Relaxed crystal structures

Ca3Ga4O9 (Cmm2), relaxed in r2SCAN+rVV10:
{"group": "Cmm2", "cell": {"a": 14.303, "b": 16.704, "c": 5.289}, "sites": [["Ca", "2a", 0, 0, 0], ["Ca", "4d", 0.2399, 0, 0.0556], ["Ca", "4e", 0, 0.402, 0.0973], ["Ca", "8f", 0.1296, 0.2102, 0.0392], ["Ga", "4d", 0.3876, 0, 0.6151], ["Ga", "4e", 0, 0.2627, 0.5326], ["Ga", "8f", 0.1086, 0.0943, 0.5152], ["Ga", "8f", 0.2004, 0.3349, 0.5663], ["O", "2b", 0, 0.5, 0.7829], ["O", "4c", 0.25, 0.25, 0.762], ["O", "4d", 0.1017, 0, 0.3429], ["O", "4d", 0.391, 0, 0.2749], ["O", "4e", 0, 0.1546, 0.402], ["O", "4e", 0, 0.2722, 0.8703], ["O", "8f", 0.1006, 0.3053, 0.3642], ["O", "8f", 0.1133, 0.0901, 0.8517], ["O", "8f", 0.1694, 0.4145, 0.7831], ["O", "8f", 0.2075, 0.1389, 0.3405]]}

ScGaO3 (P63cm), relaxed in r2SCAN+rVV10:
{"group": "P6_3cm", "cell": {"a": 5.705, "c": 11.485}, "sites": [["Sc", "2a", 0, 0, 0], ["Sc", "4b", "1/3", "2/3", 0.0391], ["Ga", "6c", 0.3339, 0, 0.2734], ["O", "2a", 0, 0, 0.2994], ["O", "4b", "1/3", "2/3", 0.2518], ["O", "6c", 0.3052, 0, 0.1062], ["O", "6c", 0.3619, 0, 0.4383]]}

ScGaO3 (Pna21), relaxed in r2SCAN+rVV10:
{"group": "Pna2_1", "cell": {"a": 5.212, "b": 8.864, "c": 9.715}, "sites": [["Sc", "4a", 0.1645, 0.0327, 0], ["Sc", "4a", 0.1806, 0.3509, 0.2206], ["Ga", "4a", 0.1653, 0.3448, 0.7931], ["Ga", "4a", 0.1814, 0.6631, 0.995], ["O", "4a", -0.0041, 0.1737, 0.8544], ["O", "4a", 0.0033, 0.4925, 0.3707], ["O", "4a", 0.0192, 0.8193, 0.8806], ["O", "4a", 0.1518, 0.3368, 0.6013], ["O", "4a", 0.1637, 0.6695, 0.6295], ["O", "4a", 0.1674, 0.0092, 0.5991]]}

ScGaO3 (P-3c1), relaxed in PBE0:
{"group": "P-3c1", "cell": {"a": 5.71, "c": 11.555}, "sites": [["Sc", "2b", 0, 0, 0], ["Sc", "4d", "1/3", "2/3", 0.0192], ["Ga", "6f", 0.3329, 0, 0.25], ["O", "2a", 0, 0, 0.25], ["O", "4d", "1/3", "2/3", 0.2267], ["O", "12g", 0.0267, 0.3464, 0.4163]]}

Ba5Ga6O14 (Cmc21), relaxed in r2SCAN+rVV10:
{"group": "Cmc2_1", "cell": {"a": 12.022, "b": 11.672, "c": 11.385}, "sites": [["Ba", "4a", 0, 0.0101, 0], ["Ba", "8b", 0.1431, 0.3348, 0.0395], ["Ba", "8b", 0.1536, 0.3645, 0.47], ["Ga", "4a", 0, 0.1982, 0.2794], ["Ga", "4a", 0, 0.4916, 0.7568], ["Ga", "8b", 0.136, 0.156, 0.7349], ["Ga", "8b", 0.2402, 0.095, 0.2567], ["O", "4a", 0, 0.1673, 0.6619], ["O", "4a", 0, 0.1924, 0.1227], ["O", "4a", 0, 0.3551, 0.3108], ["O", "4a", 0, 0.493, 0.5972], ["O", "8b", 0.1282, 0.443, 0.8357], ["O", "8b", 0.1271, 0.1433, 0.3582], ["O", "8b", 0.1495, 0.1509, 0.8928], ["O", "8b", 0.2039, 0.0265, 0.6597], ["O", "8b", 0.2201, 0.2768, 0.6703]]}
